Relaxed surfaces of HfTiFe2 (P4/mmm)

Miller indices refer to the conventional cell with roughly a = 4.3 Å, c = 3.0 Å. A slab's termination, or an adsorbate's site, needn't be the most stable one. Unless it was free, the lattice is the bulk crystal's, which may come from another functional.

A (111) slab (8 Fe, 4 Hf and 4 Ti atoms), relaxed in RPBE:
16
Lattice="5.3326 0 0 1.7865 5.0245 0 0 0 21.5352" pbc="T T F"
Hf 7.099 5.01 7.388
Ti 3.557 2.51 7.624
Fe 2.631 0.083 7.694
Fe 0.96 2.451 7.694
Ti 1.732 1.222 9.628
Fe 4.449 1.26 9.64
Fe 2.677 3.77 9.64
Hf 5.37 3.79 9.702
Hf 3.509 2.476 11.834
Ti 0.028 0.019 11.907
Fe 6.202 2.497 11.895
Fe 4.43 5.007 11.895
Fe 4.462 1.159 13.842
Fe 2.586 3.816 13.842
Ti 5.322 3.756 13.911
Hf 1.78 1.256 14.147

A (111) slab with CO added as an adsorbate (1 C, 8 Fe, 4 Hf, 1 O and 4 Ti atoms), relaxed in RPBE with the first 8 atoms held:
18
Lattice="5.3326 0 0 1.7865 5.0245 0 0 0 21.5352" pbc="T T F"
Hf 7.099 5.01 6.138
Fe 2.631 0.083 6.444
Fe 0.96 2.451 6.444
Ti 3.557 2.51 6.374
Ti 1.732 1.222 8.378
Fe 4.449 1.26 8.39
Fe 2.677 3.77 8.39
Hf 5.37 3.79 8.452
Ti 5.348 0.048 10.635
Hf 3.51 2.465 10.575
Fe 6.224 2.527 10.684
Fe 4.394 4.989 10.676
Fe 4.473 1.133 12.539
Fe 2.648 3.748 12.73
Ti 5.361 3.744 12.688
Hf 1.781 1.212 12.943
C 2.739 3.694 14.486
O 2.787 3.666 15.668

A (111) slab with CO added as an adsorbate (1 C, 8 Fe, 4 Hf, 1 O and 4 Ti atoms), relaxed in RPBE with the first 8 atoms held:
18
Lattice="5.3326 0 0 1.7865 5.0245 0 0 0 21.5352" pbc="T T F"
Hf 7.099 5.01 6.138
Fe 2.631 0.083 6.444
Fe 0.96 2.451 6.444
Ti 3.557 2.51 6.374
Ti 1.732 1.222 8.378
Fe 4.449 1.26 8.39
Fe 2.677 3.77 8.39
Hf 5.37 3.79 8.452
Hf 3.506 2.479 10.547
Ti 0.029 0.032 10.612
Fe 6.215 2.493 10.677
Fe 4.434 4.997 10.716
Fe 4.581 1.29 12.612
Fe 2.55 3.853 12.654
Ti 5.283 3.675 12.754
Hf 1.851 1.29 12.978
C 6.976 4.918 13.807
O 3.931 0.133 14.249
